Relaxed structures from a DFT study of IF5 adsorbed on α-cristobalite SiO2(101) with 4.9 single silanols per nm²

They can include metastable forms and reference structures, such as a clean host or a free molecule. Learned potentials proposed many of the starting structures, and made any amorphous part.

A slab (F5H16IO64Si32), relaxed in r2SCAN+rVV10 with the first 40 atoms held:
118
Lattice="12.8567 0 0 -2.0524 12.6918 0 0 0 29" pbc="T T F"
H 7.08 2.814 5
H 3.353 5.987 5
H -0.375 9.16 5
H 8.755 12.333 5
H 1.73 0.184 5.474
H 10.859 3.357 5.474
H 7.132 6.53 5.474
H 3.405 9.703 5.474
O 5.86 1.102 6.332
O 2.133 4.275 6.332
O 11.262 7.448 6.332
O 7.535 10.621 6.332
Si 6.589 2.542 6.355
Si 2.862 5.715 6.355
Si -0.866 8.888 6.355
Si 8.264 12.061 6.355
Si 2.254 0.294 6.843
O 9.267 0.518 6.773
Si 11.383 3.467 6.843
O 5.539 3.691 6.773
Si 7.656 6.64 6.843
O 1.812 6.864 6.773
Si 3.929 9.813 6.843
O 10.941 10.037 6.773
O 0 2.816 6.898
O 9.129 5.989 6.898
O 5.402 9.162 6.898
O 1.675 12.335 6.898
Si 5.232 0.017 7.345
O 2.383 1.84 7.29
Si 1.505 3.19 7.345
O 11.512 5.013 7.29
Si 10.634 6.363 7.345
O 7.785 8.186 7.29
Si 6.907 9.536 7.345
O 4.058 11.358 7.29
O 7.806 2.577 7.414
O 4.078 5.75 7.414
O 0.351 8.923 7.414
O 9.48 12.096 7.414
Si 10.774 11.236 7.848
Si 9.107 1.719 7.85
O 10.408 2.676 7.863
Si 5.378 4.89 7.854
O 6.678 5.848 7.864
Si 1.651 8.068 7.858
O 2.956 9.02 7.864
O -0.774 12.186 7.866
O 5.272 0.637 8.832
O 1.528 3.828 8.827
O 10.663 7.007 8.821
O 6.911 10.184 8.822
O 8.932 1.14 9.347
O 5.192 4.297 9.346
O 10.526 10.653 9.332
O 1.465 7.543 9.378
O 0.125 2.128 10.247
O 9.213 5.328 10.22
Si 4.62 0.383 10.281
Si 0.883 3.559 10.278
Si 9.996 6.745 10.262
O 5.515 8.497 10.257
Si 6.277 9.929 10.279
O 1.788 11.653 10.261
O 3.59 1.583 10.602
O -0.148 4.751 10.634
O 8.972 7.941 10.61
O 5.246 11.114 10.652
Si 11.058 10.825 10.849
Si 9.431 1.358 10.873
Si 5.678 4.491 10.881
Si 1.931 7.708 10.922
O -0.325 10.179 10.967
O 10.897 0.733 11.115
O 7.158 3.896 11.116
O 3.415 7.114 11.138
O 9.553 2.922 11.245
O 5.78 6.059 11.248
O -1.648 12.382 11.248
O 5.778 0.41 11.41
Si 12.448 1.081 11.374
O 2.055 3.584 11.393
Si 8.702 4.288 11.362
O 11.16 6.756 11.384
Si 4.972 7.445 11.366
O 2.024 9.256 11.407
O 7.462 9.962 11.374
Si 1.172 10.636 11.359
O 8.373 0.594 11.826
Si 3.365 2.703 11.753
O 4.641 3.695 11.835
Si -0.384 5.892 11.762
O 0.896 6.877 11.843
Si 8.754 9.07 11.752
O 10.049 10.037 11.839
Si 5.068 12.268 11.772
O -0.186 1.74 12.845
O 8.917 4.973 12.824
O 5.19 8.096 12.847
O 1.256 11.447 12.768
H 0.719 1.713 13.185
O 3.025 1.962 13.161
H 9.819 4.932 13.173
O -0.763 5.208 13.188
H 6.1 8.201 13.164
O 8.364 8.367 13.166
O 4.898 11.503 13.197
H 3.328 1.05 13.251
H 8.735 7.502 13.367
H -0.301 4.407 13.452
H 1.15 10.927 13.577
H 4.848 12.017 14.007
F 3.076 7.377 14.607
F 1.591 9.572 14.714
I 3.499 9.207 14.829
F 5.21 8.792 15.509
F 3.682 10.952 15.608
F 3.012 8.817 16.552

A slab (F5H16IO64Si32), relaxed in r2SCAN+rVV10 with the first 40 atoms held:
118
Lattice="12.8567 0 0 -2.0524 12.6918 0 0 0 29" pbc="T T F"
H 7.08 2.814 5
H 3.353 5.987 5
H -0.375 9.16 5
H 8.755 12.333 5
H 1.73 0.184 5.474
H 10.859 3.357 5.474
H 7.132 6.53 5.474
H 3.405 9.703 5.474
O 5.86 1.102 6.332
O 2.133 4.275 6.332
O 11.262 7.448 6.332
O 7.535 10.621 6.332
Si 6.589 2.542 6.355
Si 2.862 5.715 6.355
Si -0.866 8.888 6.355
Si 8.264 12.061 6.355
Si 2.254 0.294 6.843
O 9.267 0.518 6.773
Si 11.383 3.467 6.843
O 5.539 3.691 6.773
Si 7.656 6.64 6.843
O 1.812 6.864 6.773
Si 3.929 9.813 6.843
O 10.941 10.037 6.773
O 0 2.816 6.898
O 9.129 5.989 6.898
O 5.402 9.162 6.898
O 1.675 12.335 6.898
Si 5.232 0.017 7.345
O 2.383 1.84 7.29
Si 1.505 3.19 7.345
O 11.512 5.013 7.29
Si 10.634 6.363 7.345
O 7.785 8.186 7.29
Si 6.907 9.536 7.345
O 4.058 11.358 7.29
O 7.806 2.577 7.414
O 4.078 5.75 7.414
O 0.351 8.923 7.414
O 9.48 12.096 7.414
Si 9.107 1.72 7.849
Si 10.774 11.237 7.848
O 10.407 2.677 7.863
Si 5.377 4.888 7.852
O 6.677 5.848 7.864
Si 1.652 8.068 7.86
O 2.956 9.021 7.863
O -0.774 12.187 7.866
O 5.274 0.644 8.829
O 1.525 3.827 8.827
O 10.662 7.008 8.821
O 6.901 10.187 8.823
O 8.934 1.139 9.346
O 5.189 4.283 9.338
O 10.524 10.654 9.332
O 1.48 7.546 9.383
O 9.196 5.343 10.22
O 1.764 11.662 10.226
Si 4.604 0.386 10.268
O 0.107 2.144 10.255
Si 0.876 3.57 10.279
Si 9.988 6.754 10.259
O 5.498 8.508 10.261
Si 6.264 9.937 10.28
O 3.577 1.589 10.588
O -0.144 4.773 10.628
O 8.969 7.958 10.597
O 5.236 11.123 10.661
Si 11.054 10.834 10.849
Si 9.428 1.367 10.871
Si 5.671 4.483 10.872
Si 1.933 7.726 10.932
O -0.33 10.19 10.973
O 10.889 0.738 11.129
O 7.152 3.893 11.114
O 9.552 2.934 11.233
O 5.774 6.055 11.217
O 3.413 7.131 11.177
O -1.654 12.393 11.241
Si 1.17 10.653 11.349
O 5.757 0.406 11.404
Si 12.442 1.09 11.38
O 2.048 3.59 11.394
Si 8.694 4.295 11.357
O 11.148 6.764 11.384
Si 4.977 7.443 11.369
O 2.025 9.278 11.398
O 7.452 9.971 11.373
Si 3.356 2.702 11.746
Si 8.747 9.082 11.743
O 8.359 0.615 11.823
O 4.634 3.694 11.83
Si -0.388 5.909 11.758
O 0.884 6.902 11.844
O 10.04 10.049 11.839
Si 5.056 12.287 11.771
O 1.257 11.483 12.743
O 8.908 4.973 12.822
O -0.189 1.74 12.853
O 5.269 8.064 12.853
O 3.02 1.95 13.149
H 6.199 8.094 13.131
H 3.303 1.028 13.219
H 0.717 1.714 13.19
H 9.807 4.924 13.176
O -0.765 5.222 13.184
O 8.35 8.365 13.151
O 4.89 11.555 13.217
H 8.765 7.523 13.368
H -0.281 4.438 13.458
H 1.435 11.001 13.564
H 5.1 12.05 14.014
F 2.981 7.621 14.599
F 2.141 10.137 14.913
I 3.878 9.25 14.973
F 5.398 8.32 15.595
F 4.557 10.799 15.876
F 3.276 8.874 16.663

A slab (F5H16IO64Si32), relaxed in r2SCAN+rVV10 with the first 40 atoms held:
118
Lattice="12.8567 0 0 -2.0524 12.6918 0 0 0 29" pbc="T T F"
H 7.08 2.814 5
H 3.353 5.987 5
H -0.375 9.16 5
H 8.755 12.333 5
H 1.73 0.184 5.474
H 10.859 3.357 5.474
H 7.132 6.53 5.474
H 3.405 9.703 5.474
O 5.86 1.102 6.332
O 2.133 4.275 6.332
O 11.262 7.448 6.332
O 7.535 10.621 6.332
Si 6.589 2.542 6.355
Si 2.862 5.715 6.355
Si -0.866 8.888 6.355
Si 8.264 12.061 6.355
Si 2.254 0.294 6.843
O 9.267 0.518 6.773
Si 11.383 3.467 6.843
O 5.539 3.691 6.773
Si 7.656 6.64 6.843
O 1.812 6.864 6.773
Si 3.929 9.813 6.843
O 10.941 10.037 6.773
O 0 2.816 6.898
O 9.129 5.989 6.898
O 5.402 9.162 6.898
O 1.675 12.335 6.898
Si 5.232 0.017 7.345
O 2.383 1.84 7.29
Si 1.505 3.19 7.345
O 11.512 5.013 7.29
Si 10.634 6.363 7.345
O 7.785 8.186 7.29
Si 6.907 9.536 7.345
O 4.058 11.358 7.29
O 7.806 2.577 7.414
O 4.078 5.75 7.414
O 0.351 8.923 7.414
O 9.48 12.096 7.414
Si 5.376 4.898 7.841
Si 10.781 11.238 7.849
Si 9.106 1.717 7.853
O 10.405 2.677 7.865
O 6.685 5.842 7.868
Si 1.649 8.063 7.851
O 2.953 9.018 7.864
O -0.775 12.195 7.863
O 5.242 0.657 8.829
O 1.537 3.836 8.821
O 10.647 6.99 8.834
O 6.944 10.163 8.828
O 8.925 1.13 9.347
O 5.148 4.346 9.343
O 1.454 7.466 9.338
O 10.6 10.65 9.34
O 0.124 2.154 10.246
Si 4.633 0.395 10.3
Si 0.904 3.571 10.276
O 9.288 5.329 10.334
Si 10.046 6.763 10.311
O 5.557 8.459 10.257
Si 6.312 9.893 10.285
O 1.832 11.655 10.291
O -0.116 4.766 10.644
O 5.275 11.082 10.63
O 3.605 1.582 10.683
O 9.025 7.953 10.681
Si 5.701 4.505 10.845
Si 9.445 1.302 10.873
Si 1.997 7.653 10.853
Si -1.716 10.851 10.854
O 7.172 3.862 10.985
O 3.473 7.017 11.011
O -0.254 10.205 11.045
O 10.926 0.7 11.07
O 2.137 9.213 11.228
O -1.581 12.418 11.223
O 9.553 2.869 11.266
O 5.834 0.433 11.384
Si 12.467 1.083 11.355
O 2.087 3.586 11.378
Si 8.697 4.227 11.355
O 5.838 6.04 11.35
O 11.239 6.795 11.402
Si 4.989 7.429 11.375
O 7.482 9.938 11.397
Si 1.282 10.577 11.377
O 8.417 0.507 11.834
Si 3.399 2.742 11.796
O 4.717 3.696 11.846
Si -0.317 5.91 11.775
O 0.98 6.873 11.838
Si 8.816 9.119 11.795
O 10.1 10.099 11.832
Si 5.072 12.225 11.762
O -0.205 1.733 12.836
O 5.123 8.161 12.818
O 8.684 4.801 12.885
O 1.399 11.173 12.876
O -0.673 5.237 13.211
H 2.284 11.292 13.24
O 4.721 11.535 13.19
H 0.644 1.584 13.267
O 3.086 2.141 13.263
O 8.512 8.511 13.264
H 9.518 4.814 13.368
H 5.081 10.658 13.357
H -0.214 4.428 13.455
H 5.737 7.799 13.467
H 9.217 8.081 13.752
H 3.789 2.12 13.919
F 4.432 5.362 14.18
I 6.163 4.664 14.538
F 6.749 6.472 14.7
F 5.374 2.944 14.862
F 7.702 4.089 15.475
F 5.595 4.955 16.256

A slab (F5H16IO64Si32), relaxed in r2SCAN+rVV10 with the first 40 atoms held:
118
Lattice="12.8567 0 0 -2.0524 12.6918 0 0 0 29" pbc="T T F"
H 7.08 2.814 5
H 3.353 5.987 5
H -0.375 9.16 5
H 8.755 12.333 5
H 1.73 0.184 5.474
H 10.859 3.357 5.474
H 7.132 6.53 5.474
H 3.405 9.703 5.474
O 5.86 1.102 6.332
O 2.133 4.275 6.332
O 11.262 7.448 6.332
O 7.535 10.621 6.332
Si 6.589 2.542 6.355
Si 2.862 5.715 6.355
Si -0.866 8.888 6.355
Si 8.264 12.061 6.355
Si 2.254 0.294 6.843
O 9.267 0.518 6.773
Si 11.383 3.467 6.843
O 5.539 3.691 6.773
Si 7.656 6.64 6.843
O 1.812 6.864 6.773
Si 3.929 9.813 6.843
O 10.941 10.037 6.773
O 0 2.816 6.898
O 9.129 5.989 6.898
O 5.402 9.162 6.898
O 1.675 12.335 6.898
Si 5.232 0.017 7.345
O 2.383 1.84 7.29
Si 1.505 3.19 7.345
O 11.512 5.013 7.29
Si 10.634 6.363 7.345
O 7.785 8.186 7.29
Si 6.907 9.536 7.345
O 4.058 11.358 7.29
O 7.806 2.577 7.414
O 4.078 5.75 7.414
O 0.351 8.923 7.414
O 9.48 12.096 7.414
Si 9.108 1.72 7.85
Si 10.774 11.236 7.846
O 10.408 2.677 7.863
Si 5.378 4.891 7.854
O 6.679 5.848 7.863
Si 1.65 8.067 7.855
O 2.955 9.019 7.864
O -0.774 12.186 7.866
O 5.264 0.623 8.842
O 1.529 3.83 8.826
O 10.661 7.012 8.82
O 6.928 10.179 8.823
O 8.937 1.141 9.348
O 10.521 10.65 9.328
O 5.196 4.311 9.351
O 1.449 7.528 9.367
O 0.142 2.116 10.241
O 9.222 5.323 10.213
O 5.503 8.501 10.238
Si 4.619 0.367 10.297
Si 0.888 3.553 10.277
Si 9.998 6.743 10.26
Si 6.274 9.927 10.271
O 1.776 11.643 10.274
O 3.608 1.578 10.636
O -0.152 4.735 10.637
O 8.969 7.934 10.614
O 5.257 11.131 10.618
Si 11.052 10.814 10.844
Si 9.444 1.355 10.871
Si 5.686 4.51 10.885
Si 1.928 7.686 10.906
O -0.339 10.15 10.964
O 10.911 0.733 11.111
O 7.164 3.908 11.116
O 3.413 7.091 11.099
O 9.554 2.918 11.249
O -1.639 12.369 11.246
O 5.789 6.078 11.261
O 5.773 0.363 11.433
Si 12.465 1.073 11.37
O 2.061 3.582 11.39
Si 8.71 4.289 11.361
O 11.164 6.753 11.379
Si 4.959 7.455 11.357
O 2.022 9.235 11.385
O 7.445 9.947 11.386
Si 1.159 10.608 11.353
O 8.396 0.578 11.826
Si 3.377 2.72 11.765
O 4.651 3.712 11.836
Si -0.385 5.882 11.76
O 0.901 6.859 11.839
Si 8.746 9.062 11.756
O 10.033 10.041 11.834
Si 5.085 12.257 11.772
O -0.168 1.73 12.841
O 8.931 4.981 12.818
O 5.12 8.14 12.824
O 1.243 11.391 12.778
H 0.738 1.709 13.179
O 3.019 2.026 13.192
H 9.832 4.934 13.169
O -0.771 5.207 13.189
H 6.008 8.232 13.195
O 8.38 8.367 13.178
O 4.912 11.54 13.221
H 3.476 1.209 13.419
H 8.737 7.492 13.363
H -0.292 4.421 13.467
H 0.911 10.921 13.554
H 5.628 11.616 13.857
F 1.271 9.356 14.625
F 3.132 7.502 14.672
I 3.204 9.393 14.722
F 4.987 9.384 15.371
F 3.01 11.176 15.355
F 2.846 9.052 16.489
